Relaxed structures: F-43m AlP(110) on Pm-3m CsBr(110)

4 cells of AlP(110) on 3 of CsBr(110), with [1-10] along [1-11]; the film is strained by −4.3% and −4.3% in the plane and +2.9% along its normal. The learned potential PET-MAD placed the film on the substrate, for up to three pairs of terminations. DFT then relaxed up to 6 Å on each side of the interface, with the rest of the substrate held and the rest of the film rigid, and the same atoms of each slab alone.

The interface (40 Al, 18 Br, 18 Cs and 40 P atoms), relaxed in r2SCAN+rVV10:
116
Lattice="4.2709 6.04 0 -8.5418 6.04 0 0 0 50.4" pbc="T T F"
Cs -4.271 3.019 6.791
Cs 0 3.019 6.791
Br -6.407 6.035 6.778
Br -2.136 6.035 6.778
Br 2.135 6.035 6.778
Cs -4.271 9.059 6.791
Br -2.144 3.018 9.795
Br 2.127 3.018 9.795
Cs -8.531 6.049 9.802
Cs -4.26 6.049 9.802
Cs 0.011 6.049 9.802
Br -2.144 9.058 9.795
Cs -4.271 3.02 12.831
Cs 0 3.02 12.831
Br -6.406 6.04 12.831
Br -2.135 6.04 12.831
Br 2.135 6.04 12.831
Cs -4.271 9.06 12.831
Cs 0 0 15.851
Br -2.135 3.02 15.851
Br 2.135 3.02 15.851
Cs -4.271 6.04 15.851
Cs 0 6.04 15.851
Br -2.135 9.06 15.851
Br 2.108 6.039 18.833
Cs -4.312 9.04 18.788
Cs -0.011 3.015 18.871
Cs -4.207 3.076 18.868
Br -6.405 5.94 18.927
Br -2.096 6.174 19.113
Br -6.243 8.978 21.664
Br -2.286 3 21.809
Cs -0.084 0.212 21.89
Cs 0.197 5.707 22.077
Cs -4.012 6.256 22.469
Br -2.318 9.897 23.487
P -3.305 3.993 25.323
P -1.172 6.917 25.299
P -7.68 7.019 25.307
P -5.565 10.136 25.3
Al -3.336 10.742 25.529
Al -5.71 7.961 25.9
Al -1.297 4.763 26.041
Al 0.805 7.859 25.952
Al 0.059 1.535 27.436
Al -4.26 4.622 27.401
Al 2.217 4.623 27.445
Al -2.103 7.64 27.386
P -2.191 9.95 27.439
P -4.318 6.947 27.475
P 0.038 3.847 27.641
P 2.114 6.928 27.591
P -3.275 3.938 29.465
Al -1.066 4.629 29.549
P -7.501 6.905 29.489
P -1.136 6.943 29.457
Al -5.307 7.638 29.512
Al 1.063 7.665 29.55
P -5.362 9.949 29.492
Al -3.156 10.634 29.487
Al 0.028 1.594 31.5
P -0.024 3.897 31.5
Al -4.242 4.614 31.5
Al 2.164 4.614 31.5
P -4.295 6.917 31.5
P 2.112 6.917 31.5
Al -2.107 7.634 31.5
P -2.159 9.937 31.5
P -3.227 3.897 33.487
Al -1.039 4.614 33.488
P -7.498 6.917 33.487
P -1.091 6.917 33.487
Al -5.31 7.634 33.488
Al 1.096 7.634 33.488
P -5.362 9.937 33.487
Al -3.175 10.654 33.488
Al 0.028 1.594 35.475
P -0.024 3.897 35.475
Al -4.242 4.614 35.475
Al 2.164 4.614 35.475
P -4.295 6.917 35.475
P 2.112 6.917 35.475
Al -2.107 7.634 35.475
P -2.159 9.937 35.475
P -3.227 3.897 37.463
Al -1.039 4.614 37.463
P -7.498 6.917 37.463
P -1.091 6.917 37.463
Al -5.31 7.634 37.463
Al 1.096 7.634 37.463
P -5.362 9.937 37.463
Al -3.175 10.654 37.463
Al 0.011 1.61 39.416
Al -4.26 4.63 39.416
Al 2.146 4.63 39.416
Al -2.124 7.65 39.416
P -0.047 3.916 39.472
P -4.318 6.936 39.472
P 2.089 6.936 39.472
P -2.182 9.956 39.472
P -3.223 3.9 41.39
P -7.493 6.92 41.39
P -1.087 6.92 41.39
P -5.358 9.94 41.39
Al -1.028 4.614 41.529
Al -5.299 7.634 41.529
Al 1.107 7.634 41.529
Al -3.164 10.654 41.529
Al -0.305 1.839 42.993
Al -4.576 4.859 42.993
Al 1.83 4.859 42.993
Al -2.441 7.88 42.993
P -0.167 4.007 43.646
P -4.438 7.027 43.646
P 1.968 7.027 43.646
P -2.303 10.047 43.646

The strained slab of F-43m AlP(110) alone (40 Al and 40 P atoms), relaxed in r2SCAN+rVV10:
80
Lattice="4.2709 6.04 0 -8.5418 6.04 0 0 0 32" pbc="T T F"
P -3.377 3.996 6.803
P -7.647 7.016 6.803
P -1.242 7.016 6.803
P -5.512 10.035 6.803
Al -1.363 4.837 7.445
Al -5.633 7.856 7.445
Al 0.772 7.857 7.445
Al -3.498 10.877 7.445
Al 0.046 1.575 8.926
Al -4.225 4.595 8.926
Al 2.181 4.595 8.926
Al -2.09 7.615 8.926
P -0.021 3.887 9.065
P -4.292 6.907 9.065
P 2.115 6.907 9.065
P -2.156 9.927 9.065
P -3.253 3.908 10.992
Al -1.051 4.616 11.05
P -7.524 6.928 10.992
P -1.117 6.928 10.992
Al -5.322 7.636 11.05
Al 1.085 7.636 11.05
P -5.388 9.948 10.992
Al -3.186 10.656 11.05
Al 0.029 1.586 13.017
P -0.023 3.889 13.017
Al -4.241 4.606 13.017
Al 2.165 4.606 13.017
P -4.294 6.909 13.017
P 2.113 6.909 13.017
Al -2.106 7.626 13.017
P -2.158 9.929 13.017
P -3.226 3.889 15.004
Al -1.038 4.606 15.005
P -7.497 6.909 15.004
P -1.09 6.909 15.004
Al -5.309 7.626 15.005
Al 1.097 7.626 15.005
P -5.361 9.929 15.004
Al -3.174 10.646 15.005
Al 0.029 1.586 16.992
P -0.023 3.889 16.992
Al -4.241 4.606 16.992
Al 2.165 4.606 16.992
P -4.294 6.909 16.992
P 2.113 6.909 16.992
Al -2.106 7.626 16.992
P -2.158 9.929 16.992
P -3.226 3.889 18.98
Al -1.038 4.606 18.98
P -7.497 6.909 18.98
P -1.09 6.909 18.98
Al -5.309 7.626 18.98
Al 1.097 7.626 18.98
P -5.361 9.929 18.98
Al -3.174 10.646 18.98
Al 0.012 1.602 20.932
Al -4.259 4.622 20.932
Al 2.147 4.622 20.932
Al -2.123 7.642 20.932
P -0.046 3.907 20.989
P -4.317 6.927 20.989
P 2.09 6.927 20.989
P -2.181 9.947 20.989
P -3.221 3.891 22.907
P -7.492 6.912 22.907
P -1.086 6.912 22.907
P -5.357 9.931 22.907
Al -1.027 4.605 23.046
Al -5.298 7.625 23.046
Al 1.108 7.625 23.046
Al -3.163 10.645 23.046
Al -0.304 1.831 24.51
Al -4.575 4.851 24.51
Al 1.831 4.851 24.51
Al -2.44 7.871 24.51
P -0.166 3.998 25.163
P -4.437 7.018 25.163
P 1.969 7.018 25.163
P -2.302 10.038 25.163
